Relaxed structures from a DFT study of Si at the Σ5 (210)[001] symmetric tilt grain boundary in fcc Cu

They can include metastable forms and reference structures, such as a clean host or a free molecule. Learned potentials proposed many of the starting structures, and made any amorphous part.

A periodic cell (Cu179Si), relaxed in r2SCAN with the first 30 atoms held:
180
Lattice="10.727 0 0 3.5757 7.9954 0 0 0 24.6857" pbc="T T T"
Cu 2.682 3.903 0
Cu 6.257 3.903 0
Cu 9.833 3.903 0
Cu 4.47 7.901 0
Cu 8.045 7.901 0
Cu 11.621 7.901 0
Cu 4.47 2.358 1.133
Cu 8.045 2.358 1.133
Cu 11.621 2.358 1.133
Cu 6.257 6.355 1.133
Cu 9.833 6.355 1.133
Cu 13.409 6.355 1.133
Cu 2.682 0.771 1.672
Cu 6.257 0.771 1.672
Cu 9.833 0.771 1.672
Cu 4.47 4.769 1.672
Cu 8.045 4.769 1.672
Cu 11.621 4.769 1.672
Cu 2.682 0.771 23.013
Cu 6.257 0.771 23.013
Cu 9.833 0.771 23.013
Cu 4.47 4.769 23.013
Cu 8.045 4.769 23.013
Cu 11.621 4.769 23.013
Cu 4.47 2.358 23.553
Cu 8.045 2.358 23.553
Cu 11.621 2.358 23.553
Cu 6.257 6.355 23.553
Cu 9.833 6.355 23.553
Cu 13.409 6.355 23.553
Cu 2.682 3.203 2.562
Cu 6.258 3.203 2.562
Cu 9.833 3.203 2.562
Cu 4.469 7.201 2.563
Cu 8.045 7.2 2.562
Cu 11.621 7.2 2.562
Cu 0.893 1.562 3.403
Cu 4.469 1.562 3.401
Cu 8.045 1.563 3.402
Cu 2.682 5.561 3.403
Cu 6.257 5.56 3.403
Cu 9.833 5.561 3.404
Cu 4.47 3.978 4.156
Cu 8.044 3.977 4.156
Cu 11.621 3.976 4.16
Cu 6.258 7.974 4.157
Cu 9.833 7.975 4.156
Cu 13.407 7.975 4.157
Cu 2.682 2.377 4.966
Cu 6.256 2.377 4.966
Cu 9.832 2.377 4.967
Cu 4.469 6.374 4.969
Cu 8.046 6.375 4.968
Cu 11.619 6.374 4.968
Cu 0.893 0.768 5.778
Cu 4.469 0.77 5.78
Cu 8.044 0.77 5.781
Cu 2.68 4.768 5.781
Cu 6.258 4.767 5.782
Cu 9.831 4.766 5.781
Cu 4.469 3.169 6.556
Cu 8.043 3.168 6.556
Cu 11.62 3.165 6.566
Cu 6.259 7.164 6.558
Cu 9.831 7.168 6.558
Cu 13.406 7.165 6.557
Cu 2.679 1.563 7.371
Cu 6.256 1.565 7.369
Cu 9.833 1.562 7.371
Cu 4.468 5.555 7.373
Cu 8.046 5.559 7.372
Cu 11.617 5.56 7.367
Cu 2.679 3.96 8.185
Cu 6.258 3.962 8.183
Cu 9.831 3.959 8.182
Cu 4.47 7.949 8.165
Cu 8.038 7.961 8.183
Cu 11.623 7.96 8.186
Cu 4.466 2.381 8.935
Cu 8.047 2.378 8.935
Cu 6.26 6.374 8.936
Cu 9.828 6.378 8.935
Cu 13.406 6.377 8.934
Cu 11.618 2.379 8.96
Cu 2.678 0.746 9.787
Cu 6.255 0.741 9.765
Cu 9.834 0.743 9.789
Cu 4.46 4.733 9.783
Cu 8.057 4.729 9.78
Cu 11.614 4.759 9.763
Cu 2.655 3.154 10.698
Cu 6.259 3.188 10.655
Cu 9.855 3.152 10.702
Cu 4.468 7.162 10.662
Cu 8.048 7.178 10.667
Cu 11.615 7.177 10.672
Si 0.893 1.532 11.179
Cu 4.496 1.597 11.209
Cu 8.014 1.591 11.209
Cu 2.671 5.58 11.204
Cu 6.264 5.588 11.204
Cu 9.832 5.58 11.207
Cu 6.253 0.046 12.344
Cu 2.679 0.066 12.336
Cu 9.835 0.064 12.336
Cu 4.471 4.058 12.338
Cu 8.042 4.051 12.342
Cu 11.62 4.052 12.354
Cu 0.893 1.64 13.414
Cu 4.471 1.617 13.476
Cu 8.04 1.613 13.476
Cu 2.689 5.617 13.469
Cu 6.25 5.619 13.47
Cu 9.829 5.614 13.472
Cu 2.694 3.211 14.03
Cu 6.255 3.206 14.018
Cu 9.818 3.209 14.031
Cu 4.468 7.209 14.038
Cu 8.035 7.206 14.009
Cu 11.627 7.202 14.007
Cu 2.675 0.776 14.903
Cu 6.255 0.766 14.906
Cu 9.836 0.775 14.902
Cu 4.472 4.771 14.909
Cu 8.038 4.773 14.906
Cu 11.621 4.768 14.901
Cu 4.471 2.408 15.748
Cu 8.04 2.409 15.746
Cu 11.619 2.404 15.723
Cu 6.258 6.409 15.746
Cu 9.831 6.407 15.74
Cu 13.405 6.406 15.743
Cu 2.679 3.987 16.5
Cu 6.256 3.989 16.503
Cu 9.832 3.988 16.499
Cu 4.468 7.987 16.503
Cu 8.044 7.985 16.5
Cu 11.619 7.984 16.498
Cu 2.68 1.589 17.309
Cu 6.257 1.586 17.312
Cu 9.832 1.589 17.308
Cu 4.468 5.586 17.312
Cu 8.047 5.586 17.311
Cu 11.618 5.585 17.307
Cu 4.469 3.192 18.127
Cu 8.044 3.191 18.127
Cu 11.62 3.189 18.118
Cu 6.257 7.19 18.125
Cu 9.833 7.187 18.126
Cu 13.407 7.189 18.124
Cu 0.893 0.789 18.902
Cu 4.47 0.789 18.901
Cu 8.044 0.787 18.901
Cu 2.68 4.785 18.9
Cu 6.258 4.787 18.902
Cu 9.833 4.785 18.901
Cu 2.681 2.391 19.715
Cu 6.256 2.391 19.717
Cu 9.833 2.391 19.715
Cu 4.469 6.389 19.716
Cu 8.044 6.389 19.717
Cu 11.621 6.387 19.715
Cu 4.469 3.988 20.528
Cu 8.045 3.988 20.529
Cu 11.62 3.987 20.526
Cu 6.257 7.987 20.527
Cu 9.832 7.986 20.529
Cu 13.408 7.986 20.527
Cu 0.894 1.57 21.282
Cu 4.469 1.57 21.282
Cu 8.045 1.569 21.282
Cu 2.682 5.566 21.281
Cu 6.257 5.567 21.282
Cu 9.834 5.567 21.28
Cu 2.682 3.207 22.122
Cu 6.257 3.207 22.123
Cu 9.833 3.207 22.123
Cu 4.469 7.205 22.122
Cu 8.045 7.204 22.124
Cu 11.621 7.204 22.123

A periodic cell (Cu180Si), relaxed in r2SCAN with the first 30 atoms held:
181
Lattice="10.727 0 0 3.5757 7.9954 0 0 0 24.6857" pbc="T T T"
Cu 2.682 3.903 0
Cu 6.257 3.903 0
Cu 9.833 3.903 0
Cu 4.47 7.901 0
Cu 8.045 7.901 0
Cu 11.621 7.901 0
Cu 4.47 2.358 1.133
Cu 8.045 2.358 1.133
Cu 11.621 2.358 1.133
Cu 6.257 6.355 1.133
Cu 9.833 6.355 1.133
Cu 13.409 6.355 1.133
Cu 2.682 0.771 1.672
Cu 6.257 0.771 1.672
Cu 9.833 0.771 1.672
Cu 4.47 4.769 1.672
Cu 8.045 4.769 1.672
Cu 11.621 4.769 1.672
Cu 2.682 0.771 23.013
Cu 6.257 0.771 23.013
Cu 9.833 0.771 23.013
Cu 4.47 4.769 23.013
Cu 8.045 4.769 23.013
Cu 11.621 4.769 23.013
Cu 4.47 2.358 23.553
Cu 8.045 2.358 23.553
Cu 11.621 2.358 23.553
Cu 6.257 6.355 23.553
Cu 9.833 6.355 23.553
Cu 13.409 6.355 23.553
Cu 2.682 3.201 2.558
Cu 6.258 3.202 2.551
Cu 9.833 3.202 2.552
Cu 4.471 7.202 2.552
Cu 8.044 7.202 2.553
Cu 11.621 7.201 2.552
Cu 0.895 1.559 3.398
Cu 4.467 1.56 3.397
Cu 8.047 1.557 3.392
Cu 2.683 5.563 3.387
Cu 6.258 5.559 3.389
Cu 9.829 5.56 3.391
Cu 4.473 3.976 4.137
Cu 8.045 3.974 4.136
Cu 11.618 3.976 4.137
Cu 6.257 7.975 4.148
Cu 9.829 7.972 4.143
Cu 13.412 7.97 4.146
Cu 6.26 2.372 4.944
Cu 9.83 2.371 4.946
Cu 4.478 6.376 4.947
Cu 8.04 6.376 4.947
Cu 11.617 6.374 4.946
Cu 2.682 2.373 4.962
Cu 2.685 4.772 5.734
Cu 0.896 0.763 5.776
Cu 4.468 0.768 5.772
Cu 8.044 0.758 5.757
Cu 6.264 4.768 5.754
Cu 9.822 4.765 5.752
Cu 4.484 3.167 6.523
Cu 8.042 3.163 6.526
Cu 11.609 3.164 6.519
Cu 6.262 7.17 6.549
Cu 9.822 7.162 6.537
Cu 13.414 7.154 6.538
Cu 9.82 1.548 7.335
Cu 6.271 1.554 7.339
Cu 4.485 5.565 7.335
Cu 8.042 5.563 7.347
Cu 11.607 5.554 7.324
Cu 2.681 1.558 7.372
Cu 2.682 3.971 8.069
Cu 6.275 3.965 8.146
Cu 9.814 3.955 8.136
Cu 11.619 7.93 8.141
Cu 4.467 7.947 8.179
Cu 8.049 7.958 8.178
Cu 4.509 2.37 8.886
Cu 8.047 2.364 8.909
Cu 11.579 2.365 8.883
Cu 13.402 6.342 8.909
Cu 6.267 6.378 8.932
Cu 9.827 6.361 8.916
Cu 6.292 0.715 9.738
Cu 9.796 0.707 9.732
Cu 4.49 4.745 9.718
Cu 11.593 4.747 9.71
Cu 2.683 0.728 9.787
Cu 8.051 4.739 9.753
Cu 2.676 3.234 10.372
Cu 6.292 3.169 10.615
Cu 9.806 3.172 10.612
Cu 4.448 7.127 10.631
Cu 8.069 7.131 10.646
Cu 11.616 7.147 10.636
Cu 0.79 1.536 11.168
Cu 4.568 1.548 11.17
Cu 8.051 1.567 11.204
Cu 6.249 5.538 11.204
Cu 2.666 5.565 11.199
Cu 9.854 5.551 11.209
Si 2.677 2.175 12.342
Cu 4.44 3.991 12.343
Cu 8.053 4.012 12.342
Cu 11.641 3.98 12.342
Cu 6.254 7.815 12.343
Cu 9.87 7.986 12.342
Cu 13.373 7.967 12.342
Cu 0.789 1.539 13.518
Cu 4.565 1.548 13.52
Cu 8.05 1.567 13.48
Cu 6.25 5.539 13.482
Cu 9.853 5.548 13.478
Cu 2.664 5.564 13.489
Cu 8.07 7.13 14.041
Cu 11.615 7.146 14.047
Cu 6.29 3.168 14.068
Cu 9.802 3.171 14.072
Cu 4.447 7.128 14.052
Cu 2.675 3.233 14.313
Cu 2.68 0.728 14.901
Cu 6.292 0.716 14.948
Cu 8.05 4.737 14.933
Cu 9.795 0.706 14.952
Cu 4.49 4.745 14.965
Cu 11.591 4.745 14.975
Cu 4.509 2.371 15.8
Cu 8.044 2.364 15.775
Cu 11.575 2.365 15.803
Cu 13.401 6.343 15.776
Cu 6.266 6.38 15.753
Cu 9.827 6.361 15.77
Cu 6.275 3.965 16.538
Cu 9.811 3.954 16.55
Cu 4.463 7.946 16.506
Cu 11.618 7.929 16.543
Cu 8.049 7.959 16.506
Cu 2.681 3.972 16.615
Cu 2.68 1.56 17.314
Cu 6.271 1.554 17.348
Cu 4.484 5.564 17.348
Cu 8.041 5.564 17.338
Cu 9.817 1.547 17.351
Cu 11.606 5.553 17.362
Cu 6.261 7.17 18.135
Cu 9.822 7.162 18.149
Cu 13.412 7.153 18.148
Cu 4.484 3.168 18.163
Cu 8.042 3.162 18.16
Cu 11.607 3.163 18.167
Cu 0.896 0.761 18.91
Cu 4.467 0.768 18.911
Cu 8.044 0.756 18.931
Cu 6.263 4.768 18.93
Cu 9.822 4.765 18.934
Cu 2.684 4.77 18.952
Cu 2.681 2.374 19.725
Cu 6.259 2.371 19.742
Cu 9.83 2.369 19.741
Cu 4.477 6.373 19.737
Cu 8.04 6.376 19.736
Cu 11.616 6.372 19.739
Cu 4.473 3.976 20.549
Cu 11.618 3.975 20.549
Cu 6.258 7.975 20.536
Cu 9.828 7.973 20.543
Cu 13.412 7.968 20.541
Cu 8.043 3.973 20.551
Cu 0.897 1.558 21.287
Cu 4.466 1.56 21.288
Cu 8.045 1.556 21.295
Cu 2.683 5.56 21.299
Cu 6.26 5.559 21.296
Cu 9.829 5.56 21.294
Cu 2.683 3.201 22.129
Cu 6.257 3.201 22.134
Cu 9.833 3.201 22.134
Cu 4.472 7.2 22.132
Cu 8.043 7.202 22.133
Cu 11.62 7.199 22.133

A periodic cell (Cu179Si), relaxed in r2SCAN with the first 30 atoms held:
180
Lattice="10.727 0 0 3.5757 7.9954 0 0 0 24.6857" pbc="T T T"
Cu 2.682 3.903 0
Cu 6.257 3.903 0
Cu 9.833 3.903 0
Cu 4.47 7.901 0
Cu 8.045 7.901 0
Cu 11.621 7.901 0
Cu 4.47 2.358 1.133
Cu 8.045 2.358 1.133
Cu 11.621 2.358 1.133
Cu 6.257 6.355 1.133
Cu 9.833 6.355 1.133
Cu 13.409 6.355 1.133
Cu 2.682 0.771 1.672
Cu 6.257 0.771 1.672
Cu 9.833 0.771 1.672
Cu 4.47 4.769 1.672
Cu 8.045 4.769 1.672
Cu 11.621 4.769 1.672
Cu 2.682 0.771 23.013
Cu 6.257 0.771 23.013
Cu 9.833 0.771 23.013
Cu 4.47 4.769 23.013
Cu 8.045 4.769 23.013
Cu 11.621 4.769 23.013
Cu 4.47 2.358 23.553
Cu 8.045 2.358 23.553
Cu 11.621 2.358 23.553
Cu 6.257 6.355 23.553
Cu 9.833 6.355 23.553
Cu 13.409 6.355 23.553
Cu 2.682 3.203 2.564
Cu 6.258 3.205 2.561
Cu 9.833 3.204 2.562
Cu 4.469 7.202 2.563
Cu 8.046 7.202 2.563
Cu 11.621 7.201 2.563
Cu 0.892 1.565 3.404
Cu 4.472 1.565 3.404
Cu 8.045 1.564 3.402
Cu 2.679 5.563 3.402
Cu 6.258 5.563 3.404
Cu 9.835 5.562 3.403
Cu 4.469 3.981 4.157
Cu 8.046 3.981 4.157
Cu 11.62 3.98 4.157
Cu 6.258 7.978 4.155
Cu 9.834 7.977 4.158
Cu 13.408 7.977 4.158
Cu 2.682 2.378 4.97
Cu 6.26 2.381 4.965
Cu 9.83 2.381 4.966
Cu 4.467 6.377 4.966
Cu 8.047 6.377 4.968
Cu 11.619 6.38 4.972
Cu 0.893 0.775 5.784
Cu 4.47 0.776 5.783
Cu 8.044 0.776 5.784
Cu 2.679 4.776 5.777
Cu 6.258 4.768 5.782
Cu 9.832 4.773 5.784
Cu 6.259 7.163 6.541
Cu 4.469 3.177 6.558
Cu 8.046 3.177 6.56
Cu 11.62 3.175 6.556
Cu 9.825 7.178 6.563
Cu 13.414 7.177 6.563
Cu 2.682 1.568 7.38
Cu 6.255 1.575 7.375
Cu 9.834 1.571 7.374
Cu 4.474 5.574 7.372
Cu 8.044 5.569 7.376
Cu 11.616 5.573 7.372
Cu 2.678 3.992 8.168
Cu 6.256 3.978 8.19
Cu 9.837 3.97 8.185
Cu 4.479 7.976 8.197
Cu 8.035 7.977 8.196
Cu 11.619 7.969 8.182
Cu 4.464 2.398 8.937
Cu 8.047 2.391 8.938
Cu 11.624 2.396 8.937
Cu 9.828 6.39 8.938
Cu 13.409 6.393 8.938
Cu 6.259 6.404 8.951
Si 2.68 0.756 9.779
Cu 6.273 0.753 9.783
Cu 9.818 0.753 9.782
Cu 8.048 4.745 9.778
Cu 4.469 4.756 9.774
Cu 11.619 4.76 9.78
Cu 2.68 3.202 10.66
Cu 6.249 3.172 10.67
Cu 9.844 3.187 10.673
Cu 4.486 7.185 10.672
Cu 8.031 7.185 10.67
Cu 11.618 7.187 10.676
Cu 0.922 1.587 11.194
Cu 4.438 1.585 11.193
Cu 8.05 1.609 11.215
Cu 2.688 5.606 11.208
Cu 6.261 5.563 11.217
Cu 9.824 5.604 11.209
Cu 6.252 0.062 12.338
Cu 9.838 0.06 12.339
Cu 4.468 4.045 12.34
Cu 8.049 4.049 12.343
Cu 11.619 4.052 12.338
Cu 2.682 0.051 12.356
Cu 0.877 1.613 13.469
Cu 4.484 1.615 13.468
Cu 8.043 1.607 13.479
Cu 2.679 5.601 13.473
Cu 6.256 5.61 13.478
Cu 9.833 5.605 13.474
Cu 2.679 3.191 14.011
Cu 6.261 3.201 14.02
Cu 9.828 3.199 14.02
Cu 4.465 7.197 14.007
Cu 8.046 7.199 14.008
Cu 11.62 7.193 14.01
Cu 2.68 0.765 14.896
Cu 6.259 0.762 14.908
Cu 9.828 0.762 14.909
Cu 4.467 4.759 14.904
Cu 8.045 4.764 14.907
Cu 11.62 4.758 14.904
Cu 4.469 2.4 15.743
Cu 8.044 2.403 15.749
Cu 11.619 2.4 15.744
Cu 6.256 6.401 15.744
Cu 9.833 6.399 15.743
Cu 13.407 6.399 15.742
Cu 2.681 3.979 16.497
Cu 6.255 3.982 16.5
Cu 9.833 3.982 16.502
Cu 4.469 7.979 16.496
Cu 8.044 7.978 16.497
Cu 11.62 7.978 16.502
Cu 2.681 1.581 17.308
Cu 6.257 1.582 17.311
Cu 9.832 1.582 17.312
Cu 4.468 5.58 17.31
Cu 8.045 5.58 17.311
Cu 11.621 5.58 17.309
Cu 4.468 3.186 18.125
Cu 8.044 3.187 18.127
Cu 11.621 3.185 18.126
Cu 6.257 7.184 18.125
Cu 9.832 7.183 18.125
Cu 13.409 7.183 18.126
Cu 0.894 0.783 18.901
Cu 4.47 0.783 18.9
Cu 8.044 0.784 18.902
Cu 2.681 4.781 18.9
Cu 6.257 4.782 18.901
Cu 9.833 4.782 18.901
Cu 2.682 2.387 19.715
Cu 6.256 2.387 19.716
Cu 9.832 2.388 19.717
Cu 4.469 6.385 19.717
Cu 8.045 6.385 19.717
Cu 11.62 6.385 19.716
Cu 4.47 3.985 20.527
Cu 8.045 3.986 20.528
Cu 11.621 3.985 20.527
Cu 6.258 7.983 20.527
Cu 9.833 7.983 20.528
Cu 13.408 7.983 20.528
Cu 0.894 1.567 21.281
Cu 4.47 1.567 21.281
Cu 8.045 1.567 21.282
Cu 2.682 5.565 21.281
Cu 6.258 5.565 21.281
Cu 9.834 5.564 21.282
Cu 2.682 3.205 22.122
Cu 6.258 3.206 22.122
Cu 9.833 3.206 22.123
Cu 4.47 7.204 22.123
Cu 8.045 7.203 22.123
Cu 11.621 7.203 22.123

A periodic cell (Cu179Si), relaxed in r2SCAN with the first 30 atoms held:
180
Lattice="10.727 0 0 3.5757 7.9954 0 0 0 24.6857" pbc="T T T"
Cu 2.682 3.903 0
Cu 6.257 3.903 0
Cu 9.833 3.903 0
Cu 4.47 7.901 0
Cu 8.045 7.901 0
Cu 11.621 7.901 0
Cu 4.47 2.358 1.133
Cu 8.045 2.358 1.133
Cu 11.621 2.358 1.133
Cu 6.257 6.355 1.133
Cu 9.833 6.355 1.133
Cu 13.409 6.355 1.133
Cu 2.682 0.771 1.672
Cu 6.257 0.771 1.672
Cu 9.833 0.771 1.672
Cu 4.47 4.769 1.672
Cu 8.045 4.769 1.672
Cu 11.621 4.769 1.672
Cu 2.682 0.771 23.013
Cu 6.257 0.771 23.013
Cu 9.833 0.771 23.013
Cu 4.47 4.769 23.013
Cu 8.045 4.769 23.013
Cu 11.621 4.769 23.013
Cu 4.47 2.358 23.553
Cu 8.045 2.358 23.553
Cu 11.621 2.358 23.553
Cu 6.257 6.355 23.553
Cu 9.833 6.355 23.553
Cu 13.409 6.355 23.553
Cu 2.683 3.206 2.562
Cu 6.257 3.205 2.561
Cu 9.833 3.206 2.561
Cu 4.471 7.204 2.561
Cu 8.045 7.202 2.56
Cu 11.621 7.204 2.561
Cu 0.896 1.568 3.403
Cu 4.471 1.568 3.404
Cu 8.044 1.568 3.404
Cu 2.684 5.567 3.402
Cu 6.255 5.565 3.402
Cu 9.834 5.566 3.404
Cu 4.47 3.984 4.156
Cu 8.043 3.985 4.155
Cu 11.624 3.985 4.155
Cu 6.261 7.981 4.155
Cu 9.83 7.981 4.156
Cu 13.409 7.984 4.157
Cu 2.685 2.385 4.969
Cu 6.256 2.385 4.969
Cu 9.833 2.388 4.963
Cu 4.471 6.386 4.967
Cu 8.043 6.383 4.966
Cu 11.622 6.385 4.966
Cu 0.9 0.781 5.779
Cu 4.469 0.781 5.788
Cu 8.039 0.78 5.779
Cu 2.686 4.78 5.778
Cu 6.254 4.781 5.779
Cu 9.832 4.779 5.781
Cu 4.471 3.183 6.559
Cu 8.042 3.186 6.556
Cu 11.624 3.186 6.555
Cu 6.26 7.182 6.559
Cu 9.829 7.178 6.557
Cu 13.411 7.179 6.556
Cu 9.834 1.572 7.347
Cu 2.683 1.579 7.378
Cu 6.255 1.578 7.379
Cu 4.472 5.58 7.372
Cu 8.041 5.58 7.371
Cu 11.623 5.579 7.368
Cu 2.689 3.982 8.182
Cu 6.252 3.982 8.185
Cu 9.832 3.984 8.181
Cu 4.473 7.978 8.181
Cu 8.043 7.983 8.197
Cu 11.619 7.978 8.179
Cu 4.47 2.399 8.946
Cu 8.041 2.4 8.925
Cu 11.624 2.403 8.926
Cu 6.259 6.401 8.942
Cu 9.832 6.413 8.935
Cu 13.409 6.401 8.939
Cu 2.663 0.771 9.796
Cu 6.276 0.772 9.798
Cu 9.833 0.764 9.758
Cu 4.469 4.769 9.781
Cu 8.036 4.758 9.775
Cu 11.632 4.762 9.769
Si 9.835 3.242 10.615
Cu 2.7 3.197 10.681
Cu 6.239 3.197 10.681
Cu 4.464 7.215 10.672
Cu 8.047 7.197 10.675
Cu 11.627 7.213 10.671
Cu 4.468 1.598 11.214
Cu 0.827 1.663 11.213
Cu 8.111 1.663 11.212
Cu 2.681 5.612 11.212
Cu 6.253 5.616 11.211
Cu 9.841 5.599 11.203
Cu 2.663 0.076 12.339
Cu 6.277 0.063 12.336
Cu 8.082 4.038 12.334
Cu 11.585 4.033 12.336
Cu 4.47 4.059 12.347
Cu 9.833 0.022 12.364
Cu 0.896 1.578 13.488
Cu 4.47 1.602 13.478
Cu 8.041 1.579 13.486
Cu 2.669 5.58 13.478
Cu 6.271 5.588 13.473
Cu 9.83 5.609 13.48
Cu 2.67 3.178 14.004
Cu 6.269 3.182 14.002
Cu 4.472 7.167 14.017
Cu 8.042 7.189 14.005
Cu 11.619 7.177 14.029
Cu 9.831 3.176 14.053
Cu 2.686 0.744 14.912
Cu 6.251 0.746 14.913
Cu 9.834 0.74 14.915
Cu 4.471 4.742 14.9
Cu 8.048 4.749 14.909
Cu 11.615 4.745 14.91
Cu 4.469 2.389 15.744
Cu 6.259 6.383 15.746
Cu 13.409 6.38 15.749
Cu 8.041 2.386 15.75
Cu 11.623 2.386 15.751
Cu 9.828 6.386 15.754
Cu 2.683 3.967 16.499
Cu 6.256 3.967 16.499
Cu 9.832 3.969 16.511
Cu 4.472 7.963 16.502
Cu 8.044 7.963 16.506
Cu 11.619 7.964 16.505
Cu 2.684 1.57 17.313
Cu 6.254 1.569 17.314
Cu 9.833 1.57 17.314
Cu 4.471 5.566 17.311
Cu 8.043 5.567 17.316
Cu 11.621 5.568 17.315
Cu 4.469 3.174 18.128
Cu 8.043 3.175 18.129
Cu 11.622 3.176 18.129
Cu 6.256 7.171 18.129
Cu 9.832 7.172 18.133
Cu 13.41 7.173 18.127
Cu 0.895 0.775 18.903
Cu 4.468 0.773 18.904
Cu 8.044 0.774 18.903
Cu 2.683 4.772 18.902
Cu 6.256 4.77 18.904
Cu 9.832 4.773 18.907
Cu 2.681 2.38 19.718
Cu 6.257 2.379 19.719
Cu 9.833 2.38 19.718
Cu 4.469 6.377 19.718
Cu 8.044 6.377 19.72
Cu 11.622 6.377 19.719
Cu 4.469 3.979 20.529
Cu 8.044 3.98 20.53
Cu 11.622 3.981 20.529
Cu 6.257 7.978 20.53
Cu 9.833 7.977 20.532
Cu 13.41 7.978 20.528
Cu 0.894 1.564 21.283
Cu 4.469 1.563 21.283
Cu 8.046 1.562 21.283
Cu 2.683 5.56 21.283
Cu 6.256 5.56 21.283
Cu 9.834 5.56 21.283
Cu 2.682 3.203 22.124
Cu 6.257 3.203 22.124
Cu 9.833 3.203 22.123
Cu 4.469 7.201 22.123
Cu 8.045 7.2 22.124
Cu 11.622 7.2 22.123

A periodic cell (Cu179Si), relaxed in r2SCAN with the first 30 atoms held:
180
Lattice="10.727 0 0 3.5757 7.9954 0 0 0 24.6857" pbc="T T T"
Cu 2.682 3.903 0
Cu 6.257 3.903 0
Cu 9.833 3.903 0
Cu 4.47 7.901 0
Cu 8.045 7.901 0
Cu 11.621 7.901 0
Cu 4.47 2.358 1.133
Cu 8.045 2.358 1.133
Cu 11.621 2.358 1.133
Cu 6.257 6.355 1.133
Cu 9.833 6.355 1.133
Cu 13.409 6.355 1.133
Cu 2.682 0.771 1.672
Cu 6.257 0.771 1.672
Cu 9.833 0.771 1.672
Cu 4.47 4.769 1.672
Cu 8.045 4.769 1.672
Cu 11.621 4.769 1.672
Cu 2.682 0.771 23.013
Cu 6.257 0.771 23.013
Cu 9.833 0.771 23.013
Cu 4.47 4.769 23.013
Cu 8.045 4.769 23.013
Cu 11.621 4.769 23.013
Cu 4.47 2.358 23.553
Cu 8.045 2.358 23.553
Cu 11.621 2.358 23.553
Cu 6.257 6.355 23.553
Cu 9.833 6.355 23.553
Cu 13.409 6.355 23.553
Cu 2.682 3.202 2.563
Cu 6.258 3.202 2.561
Cu 9.834 3.202 2.563
Cu 4.47 7.2 2.562
Cu 8.047 7.199 2.561
Cu 11.619 7.2 2.561
Cu 0.894 1.561 3.401
Cu 4.47 1.562 3.403
Cu 8.045 1.563 3.403
Cu 2.681 5.56 3.403
Cu 6.258 5.56 3.402
Cu 9.833 5.56 3.404
Cu 4.47 3.977 4.153
Cu 8.044 3.977 4.154
Cu 11.621 3.974 4.165
Cu 6.26 7.971 4.155
Cu 9.832 7.975 4.157
Cu 13.406 7.972 4.154
Cu 2.681 2.377 4.97
Cu 6.256 2.378 4.966
Cu 9.833 2.377 4.97
Cu 4.469 6.369 4.967
Cu 8.045 6.374 4.968
Cu 11.619 6.374 4.965
Cu 0.895 0.758 5.763
Cu 4.462 0.773 5.782
Cu 8.048 0.772 5.782
Cu 2.68 4.768 5.784
Cu 6.257 4.77 5.78
Cu 9.832 4.766 5.783
Cu 4.468 3.175 6.558
Cu 8.046 3.171 6.557
Cu 11.621 3.164 6.573
Cu 6.258 7.167 6.56
Cu 9.83 7.171 6.553
Cu 13.409 7.172 6.558
Cu 2.677 1.569 7.381
Cu 6.255 1.567 7.363
Cu 9.838 1.568 7.38
Cu 4.463 5.569 7.376
Cu 8.053 5.561 7.371
Cu 11.619 5.579 7.364
Cu 2.676 3.955 8.195
Cu 6.259 3.98 8.178
Cu 9.838 3.95 8.192
Cu 4.469 7.975 8.19
Cu 8.047 7.964 8.18
Cu 11.617 7.967 8.18
Cu 4.498 2.392 8.938
Cu 8.016 2.388 8.937
Si 11.621 2.385 8.94
Cu 6.257 6.391 8.937
Cu 9.834 6.379 8.934
Cu 13.407 6.385 8.937
Cu 6.255 0.742 9.777
Cu 2.69 0.758 9.773
Cu 9.825 0.753 9.772
Cu 11.618 4.724 9.778
Cu 4.472 4.757 9.779
Cu 8.046 4.754 9.775
Cu 2.696 3.189 10.68
Cu 6.26 3.192 10.669
Cu 9.817 3.188 10.68
Cu 4.472 7.177 10.693
Cu 8.042 7.19 10.667
Cu 11.622 7.179 10.659
Cu 0.892 1.609 11.179
Cu 4.481 1.599 11.211
Cu 8.034 1.591 11.209
Cu 2.675 5.598 11.206
Cu 6.265 5.6 11.209
Cu 9.832 5.602 11.207
Cu 2.684 0.074 12.338
Cu 6.256 0.053 12.345
Cu 9.829 0.068 12.336
Cu 4.472 4.06 12.34
Cu 8.046 4.058 12.342
Cu 11.617 4.074 12.361
Cu 0.892 1.618 13.454
Cu 4.471 1.618 13.475
Cu 8.043 1.616 13.474
Cu 2.684 5.617 13.472
Cu 6.257 5.614 13.474
Cu 9.828 5.615 13.474
Cu 2.681 3.204 14.013
Cu 6.257 3.204 14.018
Cu 9.832 3.203 14.014
Cu 4.47 7.204 14.009
Cu 8.041 7.202 14.016
Cu 11.621 7.2 14.015
Cu 2.678 0.77 14.901
Cu 6.257 0.767 14.904
Cu 9.834 0.768 14.9
Cu 4.469 4.767 14.905
Cu 8.044 4.766 14.906
Cu 11.62 4.769 14.906
Cu 4.468 2.406 15.745
Cu 8.044 2.405 15.745
Cu 11.62 2.405 15.737
Cu 6.255 6.405 15.744
Cu 9.831 6.404 15.745
Cu 13.409 6.404 15.743
Cu 2.68 3.985 16.497
Cu 6.256 3.985 16.5
Cu 9.833 3.985 16.498
Cu 4.468 7.983 16.497
Cu 8.044 7.983 16.499
Cu 11.621 7.983 16.499
Cu 2.68 1.585 17.309
Cu 6.256 1.585 17.31
Cu 9.834 1.585 17.309
Cu 4.469 5.583 17.311
Cu 8.044 5.584 17.31
Cu 11.62 5.584 17.311
Cu 4.468 3.188 18.125
Cu 8.045 3.188 18.125
Cu 11.621 3.189 18.123
Cu 6.257 7.186 18.125
Cu 9.832 7.186 18.126
Cu 13.408 7.186 18.125
Cu 0.894 0.786 18.901
Cu 4.469 0.786 18.901
Cu 8.044 0.785 18.901
Cu 2.682 4.783 18.9
Cu 6.257 4.783 18.901
Cu 9.833 4.783 18.9
Cu 2.681 2.389 19.716
Cu 6.257 2.389 19.716
Cu 9.833 2.39 19.716
Cu 4.469 6.387 19.716
Cu 8.044 6.387 19.717
Cu 11.621 6.387 19.717
Cu 4.47 3.987 20.527
Cu 8.045 3.987 20.527
Cu 11.621 3.987 20.526
Cu 6.257 7.985 20.528
Cu 9.833 7.984 20.529
Cu 13.408 7.985 20.527
Cu 0.894 1.569 21.282
Cu 4.47 1.568 21.282
Cu 8.045 1.569 21.281
Cu 2.683 5.566 21.281
Cu 6.257 5.566 21.282
Cu 9.834 5.566 21.281
Cu 2.682 3.206 22.122
Cu 6.258 3.206 22.122
Cu 9.833 3.206 22.123
Cu 4.47 7.204 22.123
Cu 8.045 7.203 22.124
Cu 11.621 7.204 22.124
